Relaxed crystal structures

Ca9In3O2 (P-3m1), relaxed in r2SCAN:
{"group": "P-3m1", "cell": {"a": 6.968, "c": 8.551}, "sites": [["Ca", "3e", 0.5, 0, 0], ["Ca", "6i", 0.1732, 0.8268, 0.323], ["In", "1a", 0, 0, 0], ["In", "2d", "1/3", "2/3", 0.6628], ["O", "2d", "1/3", "2/3", 0.164]]}

GdAg2In (Fm-3m), relaxed in r2SCAN:
{"group": "Fm-3m", "cell": {"a": 6.995}, "sites": [["Gd", "4a", 0, 0, 0], ["Ag", "8c", 0.25, 0.25, 0.25], ["In", "4b", 0.5, 0.5, 0.5]]}

GdCu4In (F-43m), relaxed in r2SCAN:
{"group": "F-43m", "cell": {"a": 7.203}, "sites": [["Gd", "4a", 0, 0, 0], ["Cu", "16e", 0.6244, 0.6244, 0.6244], ["In", "4c", 0.25, 0.25, 0.25]]}

NiInF6 (R-3), relaxed in r2SCAN:
{"group": "R-3", "cell": {"a": 5.086, "c": 13.735}, "sites": [["Ni", "3a", 0, 0, 0], ["In", "3b", 0, 0, 0.5], ["F", "18f", 0.0194, 0.3715, 0.7463]]}

NiInF6 (P-1), relaxed in r2SCAN:
{"group": "P-1", "cell": {"a": 5.352, "b": 5.344, "c": 5.529, "alpha": 54.2, "beta": 55.67, "gamma": 54.5}, "sites": [["Ni", "1a", 0, 0, 0], ["In", "1h", 0.5, 0.5, 0.5], ["F", "2i", 0.7622, 0.0945, 0.3872], ["F", "2i", 0.3741, 0.7741, 0.0874], ["F", "2i", 0.0785, 0.3805, 0.7734]]}

Mn7InN2 (P4/mmm), relaxed in r2SCAN:
{"group": "P4/mmm", "cell": {"a": 4.045, "c": 8.018}, "sites": [["Mn", "1a", 0, 0, 0], ["Mn", "1b", 0, 0, 0.5], ["Mn", "1c", 0.5, 0.5, 0], ["Mn", "4i", 0, 0.5, 0.2356], ["In", "1d", 0.5, 0.5, 0.5], ["N", "2g", 0, 0, 0.2467]]}

Mn4N (Pm-3m), relaxed in r2SCAN:
{"group": "Pm-3m", "cell": {"a": 3.976}, "sites": [["Mn", "1a", 0, 0, 0], ["Mn", "3c", 0, 0.5, 0.5], ["N", "1b", 0.5, 0.5, 0.5]]}

GdMgIn (P-62m), relaxed in r2SCAN:
{"group": "P-62m", "cell": {"a": 7.577, "c": 4.691}, "sites": [["Gd", "3f", 0.4322, 0, 0], ["Mg", "3g", 0.7587, 0, 0.5], ["In", "1a", 0, 0, 0], ["In", "2d", "1/3", "2/3", 0.5]]}

TbMgIn (P-62m), relaxed in r2SCAN:
{"group": "P-62m", "cell": {"a": 7.522, "c": 4.668}, "sites": [["Tb", "3f", 0.4336, 0, 0], ["Mg", "3g", 0.7588, 0, 0.5], ["In", "1a", 0, 0, 0], ["In", "2d", "1/3", "2/3", 0.5]]}

MgTlIn (P-62m), relaxed in r2SCAN:
{"group": "P-62m", "cell": {"a": 8.147, "c": 4.08}, "sites": [["Tl", "3f", 0.3896, 0, 0], ["Mg", "3g", 0.731, 0, 0.5], ["In", "1a", 0, 0, 0], ["In", "2d", "1/3", "2/3", 0.5]]}
